Relaxed structures: amorphous Zr88Y12 oxide

A learned potential made each cell by melting and quenching, and DFT then relaxed it at 0 K.

A cell of the glass, with its volume free (O66Y4Zr30), relaxed in r2SCAN+rVV10:
100
Lattice="10.7124 0 0 0 10.7124 0 0 0 10.7124" pbc="T T T"
Zr 7.701 8.633 0.019
O 5.462 1.584 0.162
O 9.377 4.915 0.209
Zr 3.739 9.032 0.248
O 10.176 0.818 0.293
Zr 9.219 2.833 0.256
O 5.71 8.275 0.268
O 2.579 4.631 0.412
O 7.208 10.592 0.426
O 0.608 3.037 0.642
O 3.606 7.044 0.643
O 1.843 9.899 0.595
Y 4.546 3.426 0.684
Zr 1.505 1.116 1.145
O 9.366 9.113 1.065
Zr 0.54 8.422 1.287
Zr 5.684 6.508 1.518
O 7.705 7.156 1.505
Zr 5.91 0.581 1.928
O 4.286 10.166 1.853
O 7.064 4.818 1.975
O 8.469 2.155 2.059
O 2.847 2.405 2.08
Zr 9.176 0.085 2.209
Zr 1.637 4.158 2.256
O 10.703 6.752 2.292
Zr 8.916 5.727 2.467
O 4.632 4.932 2.565
O 5.421 2.425 2.683
O 2.164 8.379 2.695
O 0.207 1.321 2.778
O 10.412 4.126 2.86
O 7.349 10.324 3.045
O 10.609 9.511 3.096
O 2.235 5.806 3.153
O 5.441 7.786 3.15
Zr 6.431 3.965 3.753
O 2.436 0.291 4.035
Zr 3.718 1.893 4.129
Zr 9.53 2.691 4.105
Zr 1.149 7.318 4.089
Y 3.815 9.186 4.06
O 2.32 3.6 4.249
O 8.389 4.589 4.18
O 5.243 0.418 4.284
O 8.745 6.978 4.275
O 9.163 0.63 4.401
Zr 3.749 5.436 4.506
Zr 6.752 7.627 4.746
Zr 0.496 10.69 4.676
O 5.902 5.746 4.757
O 7.497 2.443 4.963
O 4.841 3.507 5.019
Zr 7.161 0.386 5.124
O 3.062 7.254 5.052
O 0.488 1.98 5.272
O 1.02 8.864 5.433
O 0.511 5.756 5.455
O 7.878 9.251 5.588
O 5.33 8.687 5.774
Zr 1.256 3.733 6.036
Zr 9.25 5.8 5.966
O 9.787 3.752 6.06
O 3.503 1.743 6.172
O 3.044 4.787 6.414
O 7.443 6.912 6.708
O 3.133 9.805 6.965
Zr 4.408 3.395 7.122
O 10.079 10.162 7.06
O 7.396 0.811 7.206
Y 8.202 2.893 7.417
O 10.006 7.322 7.413
O 6.32 4.064 7.527
Zr 8.45 8.808 7.465
Y 1.204 8.62 7.627
O 1.864 2.614 7.686
Zr 4.67 8.646 7.695
O 8.711 5.029 8.008
O 4.922 6.614 8.042
Zr 3.057 0.791 8.103
O 4.938 1.699 8.244
O 6.52 9.243 8.403
Zr 6.722 5.821 8.477
O 1.165 5.348 8.826
O 1.301 10.533 8.75
Zr 10.184 0.506 8.866
O 2.967 7.935 8.938
O 10.269 2.594 8.954
O 3.684 4.047 8.995
Zr 6.392 0.633 9.238
O 8.806 9.813 9.249
Zr 10.024 6.118 9.332
O 8.098 7.17 9.329
O 4.35 10.156 9.318
Zr 1.601 3.449 9.543
O 7.852 2.154 9.563
Zr 3.442 6.026 9.601
O 2.568 1.716 10.13
O 0.282 7.674 10.09
O 5.533 5.42 10.332
